Relaxed structures: I41/a SrZnF4(001) on P4/nmm Ba2OTe(001)

4 cells of SrZnF4(001) on 5 of Ba2OTe(001), with [010] along [120]; the film is strained by +3.9% and +3.9% in the plane and −3.6% along its normal. The learned potential PET-MAD placed the film on the substrate, for up to three pairs of terminations. DFT then relaxed up to 6 Å on each side of the interface, with the rest of the substrate held and the rest of the film rigid, and the same atoms of each slab alone.

The interface (40 Ba, 112 F, 20 O, 28 Sr, 20 Te and 28 Zn atoms), relaxed in r2SCAN+rVV10:
248
Lattice="5.0417 10.0835 0 -10.0835 5.0417 0 0 0 50.4" pbc="T T F"
Ba -5.038 2.524 6.563
Ba 0.003 2.524 6.563
Ba -5.038 7.565 6.563
Ba 0.003 7.565 6.563
Ba -5.038 12.607 6.563
Te -7.561 5.045 6.885
Te -2.519 5.045 6.885
Te 2.523 5.045 6.885
Te -2.519 10.087 6.885
Te 2.523 10.087 6.885
O -5.037 2.526 8.943
O 0.005 2.526 8.943
O -5.037 7.567 8.943
O 0.005 7.567 8.943
O -5.037 12.609 8.943
Ba -2.528 2.521 9.845
Ba -5.048 5.042 9.849
Ba -0.006 5.042 9.849
Ba -7.57 7.563 9.845
Ba -2.528 7.563 9.845
Ba 2.514 7.563 9.845
Ba -5.048 10.083 9.849
Ba -0.006 10.083 9.849
Ba 5.036 10.083 9.849
Ba -2.528 12.605 9.845
O -7.563 5.042 10.726
O -2.521 5.042 10.726
O 2.521 5.042 10.726
O -2.521 10.084 10.726
O 2.521 10.084 10.726
Te -5.042 2.521 12.81
Te 0 2.521 12.81
Te -5.042 7.563 12.81
Te 0 7.563 12.81
Te -5.042 12.604 12.81
Ba -7.563 5.042 13.164
Ba -2.521 5.042 13.164
Ba 2.521 5.042 13.164
Ba -2.521 10.084 13.164
Ba 2.521 10.084 13.164
Ba -5.042 2.521 16.479
Ba 0 2.521 16.479
Ba -5.042 7.563 16.479
Ba 0 7.563 16.479
Ba -5.042 12.604 16.479
Te -7.563 5.042 16.833
Te -2.521 5.042 16.833
Te 2.521 5.042 16.833
Te -2.521 10.084 16.833
Te 2.521 10.084 16.833
O -5.042 2.521 18.918
O 0 2.521 18.918
O -5.042 7.563 18.918
O 0 7.563 18.918
O -5.042 12.604 18.918
Ba -2.521 12.601 19.726
Ba -4.986 5.025 19.804
Ba -0.001 5.04 19.806
Ba -7.582 7.532 19.783
Ba -2.502 7.587 19.783
Ba -5.099 10.097 19.804
Ba 0.026 10.092 19.815
Ba 5.014 10.071 19.815
Ba -2.507 2.519 19.878
Ba 2.507 7.558 19.878
O -7.532 5.009 20.621
O -2.554 10.107 20.62
O 2.471 4.983 20.743
O -2.474 5.09 20.743
O 2.52 10.078 20.681
Te 0.032 2.35 22.803
Te -4.995 2.602 22.818
Te -5.043 7.557 22.784
Te -0.037 7.72 22.802
Te -5.091 12.511 22.819
Ba -7.484 4.941 23.017
Ba -2.601 10.172 23.015
Ba 2.428 4.894 23.2
Ba -2.433 5.176 23.2
Ba 2.519 10.076 23.211
F -4.129 5.669 25.369
F -5.965 9.437 25.371
F 1.207 3.907 25.533
F -8.102 4.24 25.508
F -1.216 6.161 25.532
Zn -5.047 7.553 25.491
F 2.998 8.724 25.486
F -1.994 10.871 25.509
F 2.032 11.421 25.488
Zn -2.529 12.597 26.148
Sr -8.841 6.572 26.248
Sr -1.255 8.537 26.248
Sr -3.831 3.473 26.256
Sr -6.267 11.631 26.259
Zn -0.006 5.032 26.476
F -6.448 6.731 26.733
F -3.647 8.375 26.736
Zn 2.515 10.072 26.801
F -1.458 3.866 27.056
F 1.445 6.199 27.059
F -6.054 3.176 27.18
F -4.044 11.931 27.181
F -0.875 0.881 27.277
F 0.862 9.185 27.277
F 1.071 3.076 28.145
F -8.585 4.842 28.139
F -1.087 6.99 28.145
F 3.515 8.309 28.113
F -1.512 10.264 28.14
F 1.512 11.841 28.114
F -3.915 5.07 28.181
F -6.183 10.036 28.182
Sr -6.271 5.058 28.9
Sr -3.827 10.049 28.901
Zn -2.609 6.187 29.034
Zn -7.49 8.92 29.036
Zn -0.11 11.229 29.047
Zn -4.945 13.962 29.047
Sr -1.253 2.504 29.085
Sr 1.237 7.561 29.086
F -6.626 7.383 29.819
F -3.473 7.723 29.819
F -4.186 12.407 29.906
F -0.872 12.783 29.906
F -1.641 4.792 29.963
F 1.627 5.274 29.964
F 0.811 9.83 30.024
F 4.216 10.319 30.024
F -2.949 2.297 30.86
F 0.412 2.726 30.86
F -7.991 4.818 30.86
F -4.629 5.247 30.86
F -0.428 7.339 30.86
F 2.933 7.767 30.86
F -5.47 9.86 30.86
F -2.109 10.288 30.86
Zn -3.79 3.771 31.804
Sr -0.008 5.032 31.801
Zn -8.832 6.292 31.804
Sr -5.05 7.553 31.801
Zn -1.269 8.813 31.804
Sr 2.513 10.074 31.801
Zn -6.311 11.334 31.804
Sr -2.529 12.595 31.801
F -0.223 0.408 32.744
F -5.264 2.929 32.744
F -2.314 4.612 32.745
F 2.298 5.449 32.744
F -7.356 7.133 32.745
F -2.743 7.97 32.744
F 0.207 9.654 32.745
F -4.835 12.175 32.745
F -2.746 1.673 33.638
F 0.207 3.35 33.641
F -7.788 4.194 33.638
F -4.835 5.871 33.641
F -0.225 6.715 33.638
F 2.728 8.392 33.641
F -5.267 9.236 33.638
F -2.314 10.913 33.641
Zn -1.269 2.51 34.584
Zn -6.311 5.031 34.584
Sr -2.529 6.292 34.585
Zn 1.252 7.552 34.584
Sr -7.57 8.813 34.585
Zn -3.79 10.073 34.584
Sr -0.008 11.334 34.585
Sr -5.05 13.855 34.585
F -0.428 1.034 35.528
F -5.47 3.555 35.528
F -2.107 3.987 35.528
F 2.093 6.076 35.528
F -7.149 6.508 35.528
F -2.949 8.597 35.528
F 0.414 9.028 35.528
F -4.628 11.549 35.528
F 0.833 3.558 36.425
F -4.209 6.078 36.425
F -0.848 6.507 36.425
F 3.354 8.599 36.425
F -5.89 9.028 36.425
F -1.688 11.12 36.425
F 1.673 11.549 36.425
F -3.369 14.07 36.425
Sr -3.789 3.772 37.366
Zn -0.009 5.032 37.368
Sr -8.831 6.293 37.366
Zn -5.051 7.553 37.368
Sr -1.268 8.814 37.366
Zn 2.512 10.073 37.368
Sr -6.31 11.335 37.366
Zn -2.53 12.594 37.368
F -1.054 0.831 38.31
F -6.096 3.351 38.31
F -1.483 4.189 38.308
F 1.467 5.872 38.31
F -6.525 6.71 38.308
F -3.575 8.393 38.31
F 1.038 9.231 38.308
F -4.004 11.752 38.308
F -3.582 2.134 39.243
F 1.043 2.89 39.242
F -8.624 4.655 39.243
F -3.999 5.411 39.242
F -1.061 7.176 39.243
F 3.563 7.932 39.242
F -6.103 9.697 39.243
F -1.478 10.453 39.242
Zn -2.529 6.292 40.148
Zn -7.57 8.812 40.148
Zn -0.008 11.333 40.148
Zn -5.05 13.854 40.148
Sr -1.268 2.508 40.178
Sr -6.31 5.029 40.178
Sr 1.253 7.55 40.178
Sr -3.789 10.07 40.178
F -1.621 4.837 41.044
F 1.605 5.223 41.044
F -6.663 7.358 41.044
F -3.437 7.744 41.044
F 0.9 9.879 41.044
F 4.125 10.265 41.044
F -4.142 12.4 41.044
F -0.916 12.786 41.044
F -2.932 2.263 42.088
F 0.396 2.757 42.091
F -7.973 4.784 42.088
F -4.646 5.278 42.091
F -0.411 7.304 42.088
F 2.917 7.799 42.091
F -5.452 9.825 42.088
F -2.125 10.32 42.091
Sr -0.007 5.029 42.926
Sr -5.049 7.55 42.926
Sr 2.514 10.071 42.926
Sr -2.528 12.592 42.926
Zn -3.788 3.769 43.019
Zn -8.83 6.29 43.019
Zn -1.267 8.811 43.019
Zn -6.309 11.332 43.019
F -0.321 0.551 43.81
F -5.363 3.072 43.81
F -2.211 4.461 43.811
F 2.2 5.593 43.81
F -7.253 6.982 43.811
F -2.842 8.114 43.81
F 0.31 9.503 43.811
F -4.732 12.024 43.811

The strained slab of I41/a SrZnF4(001) alone (112 F, 28 Sr and 28 Zn atoms), relaxed in r2SCAN+rVV10:
168
Lattice="5.0417 10.0835 0 -10.0835 5.0417 0 0 0 32" pbc="T T F"
F 0.683 3.457 6.774
F -4.356 5.977 6.774
F -0.702 6.611 6.776
F 3.205 8.498 6.775
F -5.744 9.128 6.777
F -1.838 11.02 6.775
F 1.82 11.651 6.776
F -3.221 14.174 6.775
Zn -0.012 5.033 7.567
Zn -5.051 7.552 7.568
Zn 2.51 10.073 7.568
Zn -2.532 12.595 7.568
Sr -3.794 3.77 7.659
Sr -8.836 6.292 7.659
Sr -1.274 8.813 7.659
Sr -6.316 11.332 7.659
F -1.022 0.841 8.496
F -6.064 3.363 8.496
F -1.519 4.173 8.492
F 1.498 5.883 8.496
F -6.56 6.693 8.491
F -3.545 8.407 8.496
F 1.002 9.215 8.491
F -4.041 11.736 8.491
F -3.602 2.156 9.541
F 1.058 2.858 9.543
F -8.643 4.676 9.54
F -3.984 5.38 9.542
F -1.082 7.198 9.54
F 3.579 7.9 9.542
F -6.124 9.719 9.541
F -1.463 10.421 9.543
Sr -1.274 2.511 10.405
Sr -6.316 5.032 10.405
Zn -2.534 6.292 10.437
Sr 1.246 7.553 10.405
Zn -7.576 8.814 10.438
Sr -3.796 10.074 10.405
Zn -0.013 11.334 10.438
Zn -5.055 13.855 10.436
F -1.651 4.822 11.341
F 1.625 5.241 11.342
F -6.692 7.343 11.341
F -3.417 7.762 11.341
F 0.87 9.863 11.341
F 4.146 10.283 11.341
F -4.172 12.385 11.342
F -0.896 12.804 11.342
F -2.954 2.297 12.275
F 0.407 2.726 12.276
F -7.996 4.818 12.275
F -4.635 5.247 12.276
F -0.434 7.339 12.275
F 2.927 7.767 12.276
F -5.475 9.86 12.275
F -2.114 10.288 12.276
Zn -3.796 3.771 13.219
Sr -0.014 5.032 13.216
Zn -8.838 6.292 13.219
Sr -5.055 7.553 13.216
Zn -1.275 8.813 13.219
Sr 2.507 10.074 13.216
Zn -6.317 11.334 13.219
Sr -2.534 12.595 13.216
F -0.228 0.408 14.159
F -5.27 2.929 14.159
F -2.32 4.612 14.16
F 2.293 5.449 14.159
F -7.362 7.133 14.16
F -2.749 7.97 14.159
F 0.201 9.654 14.16
F -4.841 12.175 14.16
F -2.752 1.673 15.054
F 0.201 3.35 15.056
F -7.794 4.194 15.054
F -4.841 5.871 15.056
F -0.231 6.715 15.054
F 2.722 8.392 15.056
F -5.273 9.236 15.054
F -2.32 10.913 15.056
Zn -1.274 2.51 15.999
Zn -6.316 5.031 15.999
Sr -2.534 6.292 16
Zn 1.246 7.552 15.999
Sr -7.576 8.813 16
Zn -3.795 10.073 15.999
Sr -0.013 11.334 16
Sr -5.055 13.855 16
F -0.434 1.034 16.943
F -5.476 3.555 16.943
F -2.113 3.987 16.944
F 2.087 6.076 16.943
F -7.154 6.508 16.944
F -2.955 8.597 16.943
F 0.408 9.028 16.944
F -4.634 11.549 16.944
F 0.827 3.558 17.84
F -4.215 6.078 17.84
F -0.854 6.507 17.84
F 3.348 8.599 17.84
F -5.896 9.028 17.84
F -1.694 11.12 17.84
F 1.667 11.549 17.84
F -3.375 14.07 17.84
Sr -3.795 3.772 18.781
Zn -0.014 5.032 18.784
Sr -8.837 6.293 18.781
Zn -5.056 7.553 18.784
Sr -1.274 8.814 18.781
Zn 2.506 10.073 18.784
Sr -6.316 11.335 18.781
Zn -2.535 12.594 18.784
F -1.06 0.831 19.725
F -6.101 3.351 19.725
F -1.489 4.189 19.724
F 1.461 5.872 19.725
F -6.53 6.71 19.724
F -3.58 8.393 19.725
F 1.032 9.231 19.724
F -4.009 11.752 19.724
F -3.588 2.134 20.658
F 1.037 2.89 20.658
F -8.629 4.655 20.658
F -4.005 5.411 20.658
F -1.067 7.176 20.658
F 3.558 7.932 20.658
F -6.108 9.697 20.658
F -1.484 10.453 20.658
Sr -1.274 2.508 21.594
Sr -6.315 5.029 21.594
Zn -2.534 6.291 21.563
Sr 1.247 7.55 21.594
Zn -7.576 8.812 21.563
Sr -3.795 10.07 21.594
Zn -0.014 11.333 21.563
Zn -5.055 13.854 21.563
F -1.627 4.837 22.459
F 1.599 5.224 22.459
F -6.669 7.358 22.459
F -3.443 7.744 22.459
F 0.894 9.879 22.459
F 4.12 10.265 22.459
F -4.148 12.4 22.459
F -0.922 12.786 22.459
F -2.937 2.263 23.504
F 0.39 2.757 23.506
F -7.979 4.784 23.504
F -4.652 5.278 23.506
F -0.416 7.304 23.504
F 2.911 7.799 23.506
F -5.458 9.825 23.504
F -2.131 10.32 23.506
Sr -0.013 5.029 24.341
Sr -5.055 7.55 24.341
Sr 2.508 10.071 24.341
Sr -2.534 12.592 24.341
Zn -3.794 3.769 24.435
Zn -8.835 6.29 24.435
Zn -1.273 8.811 24.435
Zn -6.314 11.332 24.435
F -0.327 0.551 25.225
F -5.369 3.072 25.225
F -2.217 4.461 25.226
F 2.194 5.593 25.225
F -7.258 6.982 25.226
F -2.848 8.114 25.225
F 0.304 9.503 25.226
F -4.737 12.024 25.226
